Relaxed structures: amorphous SiO2/HfO2 with an oxide layer of 50% Gd and 50% Sn

Each slab has the added oxide between SiO2 below and HfO2 above. Learned potentials melted, quenched and relaxed it. DFT then relaxed only its middle, for up to 12 steps.

A slab (Gd4Hf24O110Si24Sn4), relaxed in r2SCAN:
166
Lattice="10.5 0 0 0 10.5 0 0 0 29" pbc="T T F"
O 6.418 1.572 5.109
O 6.151 4.342 5.135
O 4.098 6.416 5.111
O 1.29 6.825 5.155
O 8.534 3.008 5.282
O 9.166 7.465 5.255
O 7.341 9.453 5.416
O 0.769 2.7 5.681
Si 6.956 3.012 5.679
O 10.021 4.987 5.744
Si 5.498 5.743 5.743
O 6.619 6.899 5.687
O 4.811 10.078 5.675
Si 2.75 7.057 5.85
Si 6.309 0.128 5.869
Si 10.364 6.546 5.885
Si 7.791 7.989 5.969
O 2.642 0.963 6.139
Si 9.867 3.431 6.09
O 2.774 8.665 6.08
Si 3.431 10.082 6.503
Si 2.055 2.389 6.638
O 3.116 3.634 6.658
O 5.06 5.32 7.249
O 2.64 6.227 7.243
O 6.863 2.955 7.312
O 6.517 0.387 7.454
O 10.346 6.828 7.496
Si 3.524 4.917 7.602
O 8.091 8.083 7.577
O 9.66 3.035 7.665
O 3.594 10.123 8.11
O 1.585 2.335 8.196
Si 6.589 1.735 8.339
Si 9.029 7.041 8.416
O 8.13 5.674 8.59
Si 0.224 2.78 8.931
O 5.181 2.319 9.083
O 3.541 4.525 9.135
O 1.851 8.366 9.366
O 7.642 1.415 9.527
Si 2.982 9.554 9.483
O 0.345 4.212 9.705
O 9.585 7.766 9.716
O 10.486 1.572 10.049
Si 4.194 3.28 9.979
O 2.22 0.272 10.178
Si 7.774 5.258 10.174
Si 0.562 8.028 10.324
O 7.348 3.728 10.402
O 4.194 9.128 10.47
O 2.953 2.609 10.707
O 6.636 6.256 10.748
Si 0.818 0.453 10.909
Si 7.52 2.195 10.966
O 0.92 6.583 11.041
Si 0.139 5.122 11.055
O 9.067 5.456 11.147
O 0.242 9.434 11.123
O 4.772 4.14 11.323
O 6.079 1.687 11.575
O 8.68 2.031 12.04
Si 4.231 8.976 12.085
Sn 5.406 5.812 12.2
O 0.629 4.239 12.323
O 1.104 0.931 12.505
O 4.395 7.446 12.466
Gd 2.806 3.593 12.595
Si 5.338 1.061 12.847
O 2.815 9.455 12.765
O 5.386 9.934 12.752
O 3.705 1.377 12.989
Si 2.427 0.409 13.448
Gd 10.129 2.583 13.578
O 4.172 5.039 13.717
O 6.496 6.186 13.911
O 5.869 1.821 14.139
O 1.802 2.672 14.309
O 8.374 3.479 14.597
O 2.29 0.08 15.025
O 9.009 6.172 14.99
Si 7.548 6.83 14.994
O 7.589 8.42 15.116
O 8.72 0.732 15.468
Sn 7.227 2.064 15.481
Sn 4.989 5.539 15.461
Hf 8.9 4.617 16.197
Gd 2.513 8.599 16.167
Gd 2.553 2.853 16.292
O 0.111 3.676 16.345
O 4.68 3.773 16.285
O 4.304 7.191 16.293
O 6.811 6.15 16.358
O 6.321 0.574 16.527
O 0.942 7.218 16.488
Hf 7.936 9.714 16.52
O 7.268 3.453 16.952
O 9.49 9.283 17.717
O 2.166 4.593 17.814
O 4.12 1.89 18.009
O 9.583 5.442 18.04
O 6.569 9.075 17.962
O 3.962 9.15 17.981
O 1.491 1.894 18.096
O 9.502 2.035 18.199
Hf 5.399 7.356 18.248
Hf 0.18 7.509 18.23
O 1.412 9.209 18.161
Sn 5.335 0.185 18.283
Hf 5.577 3.502 18.305
O 4.742 5.391 18.355
Hf 0.392 3.689 18.451
Hf 0.158 0.334 18.644
O 6.522 1.583 19.053
O 6.983 6.768 19.162
O 1.882 7.051 19.34
O 7.143 3.969 19.516
Hf 3.036 5.312 19.532
Hf 2.873 1.954 19.741
Hf 2.82 8.974 19.715
Hf 8.26 2.182 19.758
Hf 8.374 5.633 19.762
O 1.711 0.263 20.036
O 1.761 3.681 20.033
O 4.314 7.411 20.003
O 4.276 0.165 20.082
O 4.327 3.573 20.058
O 9.612 3.784 20.14
O 9.731 7.113 20.083
O 9.46 0.446 20.165
O 3.151 1.997 21.787
O 8.401 1.997 21.79
O 3.151 5.499 21.787
O 8.401 5.498 21.789
O 3.151 8.997 21.786
O 8.401 8.995 21.788
O 0.428 1.994 21.989
O 5.68 1.996 21.985
O 0.429 5.494 21.987
O 5.68 5.495 21.984
O 0.429 8.994 21.986
O 5.679 8.996 21.983
Hf 4.568 0.247 22.271
Hf 9.818 0.242 22.274
Hf 4.568 3.747 22.27
Hf 9.816 3.743 22.275
Hf 4.567 7.246 22.269
Hf 9.816 7.243 22.274
Hf 1.904 1.994 23.374
Hf 7.153 1.995 23.374
Hf 1.904 5.493 23.374
Hf 7.154 5.495 23.374
Hf 1.905 8.992 23.373
Hf 7.152 8.995 23.373
O 3.201 0.245 23.743
O 8.45 0.244 23.747
O 3.199 3.746 23.742
O 8.449 3.747 23.748
O 3.201 7.246 23.745
O 8.45 7.246 23.748
O 0.759 0.242 23.799
O 6.008 0.246 23.796
O 0.759 3.744 23.802
O 6.008 3.747 23.797
O 0.76 7.244 23.799
O 6.009 7.246 23.796

A slab (Gd4Hf24O110Si24Sn4), relaxed in r2SCAN:
166
Lattice="10.5 0 0 0 10.5 0 0 0 29" pbc="T T F"
O 2.559 4.74 5.088
O 4.433 6.752 5.102
O 5.259 4.156 5.158
O 10.474 4.151 5.425
Si 4.066 5.213 5.536
O 2.59 8.597 5.535
O 5.955 1.586 5.643
O 5.133 9.379 5.598
O 7.864 3.404 5.835
O 10.284 9.016 5.813
Si 4.122 8.143 5.941
Si 6.244 3.152 6.022
Si 1.242 4.993 6.04
O 0.971 6.608 6.071
O 7.634 10.082 6.099
Si 1.165 8.214 6.242
Si 6.064 0.06 6.256
Si 9.262 3.897 6.5
Si 8.955 9.348 6.738
O 3.843 5.244 7.135
O 9.126 5.378 7.142
O 8.441 7.936 7.312
O 4.256 7.725 7.539
O 5.896 3.523 7.568
O 1.379 4.453 7.591
O 9.848 2.943 7.714
O 5.434 0.229 7.756
O 1.408 8.662 7.775
O 6.817 6.023 7.915
Si 8.358 6.497 7.992
O 9.446 10.3 7.952
Si 3.867 6.323 8.329
Si 6.134 4.733 8.629
Si 0.545 3.571 8.689
O 2.499 6.725 9.064
Si 10.333 0.496 9.217
O 0.775 1.904 9.187
Si 5.536 0.549 9.281
O 4.839 5.488 9.33
Si 1.708 8.194 9.349
O 8.937 6.511 9.482
O 4.316 1.605 9.557
O 6.948 1.165 9.737
O 6.982 4.219 9.892
O 0.252 4.61 9.874
O 0.674 9.721 9.907
O 5.337 9.669 10.096
O 2.861 8.907 10.293
O 0.611 7.399 10.442
O 9.335 0.631 10.509
Si 10.124 6.012 10.477
Si 7.913 1.134 11.044
Si 4.07 2.021 11.098
Si 4.117 9.453 11.127
O 2.804 2.928 11.435
Si 6.817 3.657 11.399
O 8.08 2.651 11.578
O 5.434 2.792 11.557
O 3.946 0.508 11.815
Sn 0.299 9.089 11.933
O 9.671 5.802 11.958
O 7.277 0.225 12.229
O 4.455 8.569 12.385
O 6.814 4.677 12.632
O 9.008 8.87 12.788
Si 2.739 3.377 13.045
O 0.852 0.014 13.19
O 3.449 4.845 13.199
O 1.392 7.981 13.211
O 1.216 3.135 13.483
Si 7.9 9.813 13.508
Gd 3.419 7.094 13.565
O 3.932 2.496 13.76
Gd 8.954 5.002 13.833
Gd 5 0.381 13.955
Hf 5.391 4.14 14.173
O 6.61 9.157 14.211
O 6.52 2.188 14.268
O 9.214 2.833 14.479
O 5.207 6.235 14.514
O 8.461 0.407 14.614
Hf 1.3 9.419 14.825
O 3.303 9.11 14.927
Si 7.945 1.918 15.046
O 0.257 5.495 15.239
O 8.547 6.916 15.219
Sn 0.576 2.467 15.264
O 7.142 4.724 15.297
Hf 6.568 6.917 15.755
O 0.933 0.594 15.904
O 0.207 8.18 15.861
O 4.269 0.905 15.988
O 2.174 3.478 15.984
Si 9.99 6.75 15.997
O 4.929 3.922 16.071
O 7.763 2.296 16.605
O 5.494 8.302 16.746
Sn 4.03 9.616 16.863
Sn 3.761 2.646 17.039
O 10.394 2.893 17.125
Hf 6.736 3.98 17.252
Hf 1.168 4.783 17.396
O 9.852 5.986 17.428
O 6.44 6.017 17.487
O 2.205 9.255 17.54
O 1.956 6.55 17.682
Hf 0.916 0.301 18.116
O 2.415 1.586 18.137
O 5.524 2.526 18.131
O 9.414 0.528 18.289
O 2.942 4.102 18.341
O 8.905 8.008 18.639
O 4.715 10.077 18.636
O 8.19 4.25 18.668
Hf 9.321 2.589 18.891
Gd 5.846 7.863 19.121
O 0.387 4.168 19.218
Hf 1.962 7.792 19.2
Hf 9.132 6.097 19.376
O 0.653 9.438 19.515
Hf 5.761 0.979 19.568
O 7.024 9.755 19.622
Hf 2.2 2.925 19.733
Hf 8.988 9.606 19.695
O 0.511 1.732 19.898
O 7.611 1.821 19.932
O 3.789 7.423 19.88
O 0.416 6.838 20.047
O 3.943 1.934 20.12
O 7.412 6.72 20.12
O 2.178 0.297 21.647
O 5.677 0.297 21.647
O 9.18 0.297 21.648
O 2.177 5.548 21.646
O 5.678 5.548 21.646
O 9.179 5.548 21.645
O 2.178 2.822 21.84
O 5.678 2.823 21.842
O 9.176 2.823 21.839
O 2.177 8.075 21.838
O 5.678 8.074 21.841
O 9.177 8.074 21.839
Hf 0.426 1.708 22.129
Hf 3.927 1.708 22.13
Hf 7.427 1.708 22.131
Hf 0.427 6.958 22.128
Hf 3.927 6.959 22.128
Hf 7.427 6.959 22.129
Hf 2.178 4.294 23.229
Hf 5.678 4.295 23.229
Hf 9.178 4.295 23.229
Hf 2.178 9.544 23.23
Hf 5.678 9.544 23.231
Hf 9.179 9.544 23.231
O 0.428 0.339 23.605
O 3.928 0.338 23.605
O 7.427 0.337 23.605
O 0.426 5.589 23.602
O 3.927 5.588 23.602
O 7.429 5.588 23.602
O 0.427 3.147 23.652
O 3.928 3.147 23.655
O 7.427 3.146 23.657
O 0.428 8.396 23.654
O 3.927 8.396 23.654
O 7.428 8.396 23.656

A slab (Gd4Hf24O110Si24Sn4), relaxed in r2SCAN:
166
Lattice="10.5 0 0 0 10.5 0 0 0 29" pbc="T T F"
O 8.712 0.802 5.105
O 0.924 1.578 5.22
O 3.571 0.845 5.272
O 9.361 3.34 5.347
O 3.072 6.178 5.261
O 2.744 3.464 5.361
O 8.337 8.736 5.547
O 6.132 10.405 5.503
Si 9.87 1.815 5.685
O 0.664 5.128 5.668
O 4.128 8.732 5.731
Si 2.43 1.911 5.789
O 8.807 6.131 5.757
Si 7.721 10.218 5.849
Si 2.249 4.91 5.91
Si 4.583 10.281 6.03
Si 9.651 4.77 6.091
Si 3.612 7.319 6.317
Si 8.448 7.494 6.587
O 4.711 6.505 7.196
O 9.931 1.533 7.289
O 7.008 7.413 7.281
O 2.352 7.602 7.327
O 2.51 1.845 7.416
O 2.392 4.998 7.534
O 7.852 10.403 7.461
O 4.439 0.126 7.633
O 9.295 4.494 7.664
O 9.434 7.773 7.865
O 7.606 2.42 7.957
O 6.715 4.896 8.045
Si 8.604 1.15 8.142
Si 6.062 6.389 8.056
Si 3.667 1.329 8.435
Si 7.96 3.932 8.416
Si 2.115 6.365 8.366
O 4.771 2.489 8.811
O 0.62 6.289 9.001
Si 10.07 7.477 9.316
O 5.77 6.899 9.547
O 3.065 0.514 9.648
O 9.146 0.703 9.576
O 2.96 6.587 9.717
O 0.478 8.769 9.799
O 8.19 3.948 10.011
Si 5.01 3.006 10.419
O 9.065 7.051 10.548
O 4.838 4.625 10.57
Si 5.416 6.11 10.9
O 6.432 2.629 11.089
Si 8.861 0.511 11.155
Si 3.306 0.72 11.219
Si 0.883 9.417 11.233
O 3.829 2.259 11.325
Si 2.701 6.748 11.285
O 7.399 10.316 11.253
Si 7.951 3.343 11.594
O 1.843 0.158 11.669
O 6.776 6.08 11.74
O 8.946 2.015 11.757
O 4.274 6.966 11.752
O 1.897 8.139 11.819
O 9.966 9.968 11.805
Si 8.394 6.315 11.864
O 4.401 10.194 11.856
O 8.982 4.802 12.093
O 2.108 5.487 12.069
Sn 6.238 10.472 12.79
O 7.469 3.424 13.256
O 8.516 7.131 13.28
Gd 3.588 8.786 13.508
O 5.853 8.636 13.565
Si 1.993 5.472 13.723
O 5.382 1.324 13.978
O 7.845 0.206 14.053
O 0.521 6.04 14.079
O 3.083 6.635 14.222
O 2.762 0.18 14.258
O 2.315 4.058 14.396
Gd 9.288 4.428 14.427
Sn 7.085 2.085 14.734
Sn 7.143 7.609 14.748
O 9.098 2.217 15.258
O 0.308 9.883 15.273
O 7.355 5.695 15.404
Si 1.894 10.222 15.518
Gd 3.656 2.927 15.7
Hf 8.965 0.148 15.786
O 6.007 3.291 15.834
O 8.51 8.598 15.814
O 2.503 8.695 15.812
Gd 0.106 7.411 15.891
O 5.567 7.776 16.129
Hf 3.524 6.855 16.245
O 4.381 5.072 16.336
O 9.995 5.21 16.296
O 7.155 0.873 16.64
O 2.023 0.878 16.663
Hf 6.283 4.966 16.953
O 1.841 6.311 17.047
O 9.856 0.258 17.703
O 1.959 3.418 17.73
O 4.455 2.786 17.82
O 9.957 3.187 18.044
Hf 0.462 5.03 18.001
O 10.059 6.984 18.049
O 4.968 10.244 18.046
Hf 0.851 1.708 18.131
O 4.258 7.066 18.106
Sn 6.024 1.592 18.201
Hf 5.852 8.32 18.166
O 7.06 3.613 18.323
O 7.006 6.507 18.306
O 7.624 8.909 18.93
Hf 3.372 3.416 19.419
Hf 8.706 7.058 19.389
O 2.34 8.687 19.384
O 7.567 1.335 19.468
O 2.273 1.404 19.463
Hf 8.63 3.168 19.49
Hf 3.525 10.25 19.545
Hf 8.951 10.312 19.484
O 1.915 5.173 19.583
Hf 3.053 6.808 19.636
O 9.512 5.089 19.773
O 4.484 5.028 19.942
O 4.78 1.62 19.997
O 10.064 1.577 19.976
O 4.875 8.579 20.014
O 9.89 8.631 20.065
O 3.52 3.328 21.598
O 8.774 3.346 21.597
O 3.526 6.817 21.604
O 8.777 6.846 21.596
O 3.519 10.341 21.607
O 8.772 10.335 21.605
O 0.797 3.339 21.799
O 6.049 3.337 21.785
O 0.804 6.84 21.796
O 6.05 6.834 21.787
O 0.798 10.337 21.812
O 6.044 10.338 21.801
Hf 4.928 1.589 22.087
Hf 10.185 1.589 22.09
Hf 4.929 5.084 22.081
Hf 10.185 5.092 22.083
Hf 4.936 8.583 22.085
Hf 10.185 8.587 22.095
Hf 2.269 3.335 23.186
Hf 7.513 3.342 23.178
Hf 2.268 6.831 23.188
Hf 7.518 6.837 23.178
Hf 2.269 10.335 23.195
Hf 7.516 10.339 23.186
O 8.805 5.096 23.548
O 1.118 1.59 23.62
O 3.559 1.588 23.564
O 6.366 1.595 23.611
O 8.805 1.596 23.552
O 1.115 5.09 23.616
O 3.558 5.075 23.558
O 6.364 5.088 23.607
O 1.12 8.582 23.625
O 3.56 8.579 23.552
O 6.369 8.585 23.609
O 8.808 8.588 23.561

A slab (Gd4Hf24O110Si24Sn4), relaxed in r2SCAN:
166
Lattice="10.5 0 0 0 10.5 0 0 0 29" pbc="T T F"
O 4.519 5.859 5.039
O 4.384 8.617 5.141
O 6.736 7.377 5.178
O 4.951 3.143 5.374
O 8.844 5.83 5.516
O 5.227 0.574 5.576
Si 5.155 7.275 5.562
O 8.979 3.137 5.715
O 2.621 10.382 5.828
O 0.638 4.596 5.973
Si 4.517 4.554 6.03
Si 4.161 9.939 6.047
Si 8.043 7.101 6.113
O 8.569 0.456 6.222
Si 9.541 4.578 6.232
O 9.036 8.365 6.175
O 1.422 2.11 6.283
Si 5.426 1.963 6.391
Si 8.461 1.982 6.737
O 3.075 4.313 6.724
Si 1.624 3.633 6.837
Si 1.598 0.597 6.864
O 6.899 2.22 6.956
Si 9.264 9.726 7.011
O 5.689 4.797 7.137
O 0.322 10.137 7.056
O 5.017 7.252 7.189
O 7.51 6.721 7.611
O 4.508 1.939 7.745
O 4.37 9.854 7.687
O 9.303 4.631 7.866
Si 6.006 6.187 7.909
O 9.339 2.092 8.118
O 2.257 0.732 8.342
O 1.1 3.578 8.39
Si 3.866 0.668 8.528
O 8.564 9.489 8.479
Si 10.008 3.449 8.751
O 5.74 6.106 9.509
Si 9.05 9.492 10.03
O 4.32 0.541 10.076
O 10.13 8.269 10.111
O 9.81 3.237 10.33
O 4.435 8.413 10.25
O 9.535 0.494 10.526
Si 4.773 6.88 10.646
O 3.453 6.015 10.818
O 7.497 2.263 10.959
Si 9.079 1.963 11.092
O 8.715 6.088 11.063
O 7.859 9.054 11.073
Si 4.254 9.78 11.099
Si 9.939 7.106 11.278
Gd 6.992 4.852 11.402
O 0.815 6.339 11.548
O 5.109 3.468 11.923
O 2.839 9.88 11.927
O 5.693 6.762 11.98
O 5.419 9.866 12.234
O 2.382 3.862 12.253
Hf 2.4 5.831 12.466
Gd 6.18 1.553 12.612
O 9.732 8.068 12.615
O 9.473 2.163 12.692
Si 8.294 8.811 12.654
Si 3.806 3.466 12.892
O 3.445 7.657 13.142
O 7.427 3.772 13.256
O 8.234 10.267 13.343
Si 2.795 9.152 13.383
O 3.898 1.931 13.471
O 7.44 7.708 13.529
Hf 5.462 8.164 13.706
Si 8.852 3.236 13.767
O 9.895 4.471 13.891
O 3.894 4.743 13.977
O 1.347 9.018 14.005
O 1.455 6.16 14.464
O 3.916 9.723 14.468
O 6.155 1.337 14.913
Si 0.156 5.308 15.01
O 5.329 6.791 15.118
O 8.528 2.539 15.214
O 6.557 9.191 15.197
Sn 3.975 1.172 15.341
Gd 8.606 0.249 15.42
O 9.731 6.629 15.468
Sn 0.83 7.921 15.536
O 2.028 0.94 15.703
O 4.59 3.076 15.91
Hf 4.599 5.085 15.895
Gd 7.48 6.952 15.975
O 0.018 9.691 16.091
O 0.588 4.361 16.213
O 6.571 4.769 16.196
Hf 6.619 2.726 16.322
Si 0.96 0.388 16.778
Sn 6.203 9.755 17.029
O 8.095 8.843 17.137
O 4.757 0.631 17.192
O 10.275 1.472 17.16
O 7.517 1.113 17.338
O 1.588 7.325 17.254
O 5.313 8.045 17.579
Hf 0.508 3.386 17.903
O 4.05 5.232 17.913
O 2.187 2.422 18.08
O 8.643 6.469 18.137
O 1.594 10.232 18.111
O 5.682 2.966 18.21
O 8.985 3.463 18.444
Hf 8.641 8.367 19.032
Hf 8.835 1.41 19.113
O 0.641 5.029 19.097
Hf 1.611 6.758 19.11
O 6.463 10.011 19.11
O 9.437 10.109 19.167
Hf 5.377 1.229 19.289
Hf 2.144 1.031 19.447
Hf 4.972 4.326 19.377
Hf 8.688 5.131 19.531
Sn 5.058 8.539 19.474
O 6.812 4.888 19.698
O 3.86 10.308 19.651
O 0.214 2.052 19.849
O 10.481 7.616 19.848
O 3.466 7.407 19.901
O 7.114 1.995 20.03
O 3.835 2.495 19.985
O 6.97 7.718 19.976
O 1.826 6.198 21.537
O 5.319 6.193 21.541
O 8.818 6.195 21.538
O 1.83 0.942 21.561
O 5.322 0.94 21.563
O 8.817 0.94 21.564
O 1.826 3.468 21.747
O 1.829 8.725 21.735
O 5.331 8.723 21.738
O 8.826 8.723 21.736
O 5.322 3.466 21.757
O 8.822 3.465 21.752
Hf 0.075 2.354 22.044
Hf 3.573 2.35 22.049
Hf 7.071 2.352 22.05
Hf 0.077 7.608 22.015
Hf 3.578 7.606 22.017
Hf 7.077 7.605 22.019
Hf 1.825 4.946 23.126
Hf 5.322 4.946 23.133
Hf 8.824 4.946 23.128
Hf 1.829 10.184 23.139
Hf 5.329 10.184 23.142
Hf 8.827 10.184 23.141
O 0.076 0.979 23.514
O 3.576 0.978 23.523
O 7.071 0.98 23.524
O 0.073 6.238 23.487
O 3.571 6.238 23.494
O 7.071 6.239 23.495
O 0.076 3.799 23.562
O 3.571 3.796 23.569
O 7.074 3.799 23.567
O 0.078 9.036 23.553
O 3.58 9.034 23.553
O 7.081 9.035 23.558

A slab (Gd4Hf24O110Si24Sn4), relaxed in r2SCAN:
166
Lattice="10.5 0 0 0 10.5 0 0 0 29" pbc="T T F"
O 7.79 6.24 5.09
O 4.939 6.402 5.142
O 10.41 6.859 5.08
O 6.233 4.165 5.315
O 9.533 4.225 5.42
O 2.525 7.428 5.465
O 0.733 9.463 5.452
O 2.498 0.951 5.63
Si 6.339 5.727 5.645
O 10.414 1.648 5.737
O 7.831 2.153 5.712
Si 9.263 5.832 5.673
Si 0.988 7.881 5.801
O 5.089 1.95 5.874
Si 1.001 0.464 6.078
Si 9.294 2.764 6.146
Si 6.422 2.822 6.183
Si 3.802 6.824 6.257
Si 3.625 1.691 6.542
O 2.949 3.075 7.029
O 4.55 7.909 7.222
O 3.467 5.588 7.29
O 6.349 5.993 7.252
O 9.305 6.053 7.297
O 0.857 7.606 7.403
O 1.061 4.887 7.64
O 0.977 0.293 7.684
O 7.126 8.416 7.727
O 3.947 0.714 7.775
O 9.174 3.035 7.77
O 6.599 3.22 7.77
Si 2.572 4.368 7.903
Si 0.24 6.236 8.033
Si 5.906 7.375 7.957
O 9.079 9.995 8.415
O 6.504 0.295 8.52
Si 7.905 3.385 8.747
Si 7.565 9.588 8.746
Si 4.966 0.542 9.043
Si 0.113 10.277 8.957
O 2.707 4.052 9.468
O 5.384 7.179 9.493
O 7.793 4.808 9.6
O 0.014 6.46 9.582
O 0.846 9.036 9.778
O 4.53 9.658 9.784
O 0.187 0.971 10.077
O 4.877 1.689 10.148
O 7.895 2.531 10.169
O 7.573 9.196 10.296
Si 4.676 8.246 10.508
Si 2.232 3.918 11.002
Si 7.587 3.94 11.002
O 3.123 7.962 11.01
Si 1.665 8.731 11.164
O 2.094 2.316 11.416
Sn 10.068 6.195 11.439
Si 0.973 1.116 11.483
O 0.969 4.75 11.454
O 8.26 7.036 11.607
Si 7.36 8.365 11.658
O 3.61 4.311 11.82
O 5.719 8.197 11.764
O 1.803 10.231 11.835
O 6.281 3.896 11.878
O 8.817 4.432 11.99
Gd 4.962 2.238 12.177
O 0.806 7.722 12.184
O 10.391 1.43 12.629
O 7.846 9.287 12.902
O 6.13 0.817 13.357
Sn 4.034 5.432 13.359
Si 8.867 4.654 13.65
O 9.928 5.921 13.572
Si 7.313 10.418 13.936
O 2.097 5.357 14.052
O 4.917 6.945 14.076
Si 9.919 1.757 14.15
O 9.531 3.334 14.259
O 7.492 5.074 14.304
O 4.676 3.851 14.413
O 8.602 0.827 14.456
Sn 0.8 7.103 14.524
O 2.31 8.246 14.996
O 0.597 1.519 15.197
O 9.922 8.393 15.173
O 6.922 9.576 15.336
Hf 6.153 4.514 15.674
Sn 2.136 4.562 15.911
Gd 4.456 8.124 15.909
O 7.078 2.953 16.073
Hf 8.298 8.229 16.238
Gd 1.401 10.164 16.158
O 3.76 5.675 16.307
O 0.663 5.864 16.277
O 3.549 10.095 16.431
O 6.9 6.628 16.481
Gd 7.075 0.993 17.148
O 8.53 9.639 17.602
O 5.141 1.999 17.758
O 2.111 4.066 17.835
O 9.087 7.132 17.82
O 1.066 8.819 17.757
O 5.719 4.639 17.893
O 2.031 1.235 17.991
O 5.654 9.893 17.972
O 9.044 4.615 18.128
Hf 3.881 0.541 18.23
Hf 3.826 5.663 18.338
O 4.807 7.348 18.287
Hf 7.417 5.832 18.355
Hf 0.23 5.907 18.432
O 2.172 6.615 18.826
O 7.388 2.133 19.096
Hf 1.836 2.692 19.449
Hf 9.008 8.72 19.447
O 0.008 1.981 19.5
Hf 5.528 3.104 19.453
Hf 1.674 8.501 19.536
Hf 5.685 8.709 19.541
Hf 9.013 3.192 19.602
O 7.248 7.372 19.559
O 3.756 1.946 19.833
O 3.654 9.547 19.8
O 0.356 4.498 19.938
O 10.493 7.265 19.852
O 3.963 4.54 19.959
O 7.193 4.546 20.021
O 0.161 9.776 20.059
O 7.325 9.816 20.072
O 1.989 3.342 21.64
O 5.487 3.341 21.64
O 8.988 3.341 21.642
O 1.986 8.591 21.642
O 5.488 8.592 21.644
O 8.988 8.592 21.644
O 1.989 0.617 21.836
O 5.49 0.616 21.836
O 8.988 0.616 21.841
O 1.991 5.867 21.834
O 5.487 5.866 21.837
O 8.989 5.865 21.84
Hf 0.239 4.753 22.125
Hf 3.739 4.752 22.125
Hf 7.237 4.753 22.125
Hf 0.238 10.002 22.128
Hf 3.738 10.004 22.125
Hf 7.238 10.002 22.13
Hf 1.99 2.089 23.223
Hf 5.489 2.087 23.224
Hf 8.988 2.088 23.225
Hf 1.99 7.337 23.224
Hf 5.488 7.337 23.226
Hf 8.989 7.337 23.226
O 3.74 0.94 23.65
O 0.239 3.379 23.595
O 3.738 3.381 23.597
O 7.234 3.379 23.596
O 0.241 6.188 23.649
O 7.237 6.191 23.65
O 0.238 8.627 23.598
O 3.735 8.631 23.595
O 7.238 8.63 23.601
O 0.239 0.94 23.651
O 7.237 0.94 23.655
O 3.739 6.19 23.652
